Relaxed crystal structures

Rb2ReF6 (Fm-3m), relaxed in r2SCAN:
{"group": "Fm-3m", "cell": {"a": 8.651}, "sites": [["Rb", "8c", 0.25, 0.25, 0.25], ["Re", "4b", 0.5, 0.5, 0.5], ["F", "24e", 0.2735, 0, 0]]}

Rb2AgFeF6 (Fm-3m), relaxed in r2SCAN:
{"group": "Fm-3m", "cell": {"a": 8.657}, "sites": [["Rb", "8c", 0.25, 0.25, 0.25], ["Ag", "4a", 0, 0, 0], ["Fe", "4b", 0.5, 0.5, 0.5], ["F", "24e", 0.276, 0, 0]]}

Rb2TlCuF6 (Fm-3m), relaxed in r2SCAN:
{"group": "Fm-3m", "cell": {"a": 8.809}, "sites": [["Rb", "8c", 0.25, 0.25, 0.25], ["Tl", "4a", 0, 0, 0], ["Cu", "4b", 0.5, 0.5, 0.5], ["F", "24e", 0.2809, 0, 0]]}

Rb2PbPdF6 (Fm-3m), relaxed in r2SCAN:
{"group": "Fm-3m", "cell": {"a": 9.096}, "sites": [["Rb", "8c", 0.25, 0.25, 0.25], ["Pb", "4a", 0, 0, 0], ["Pd", "4b", 0.5, 0.5, 0.5], ["F", "24e", 0.2618, 0, 0]]}
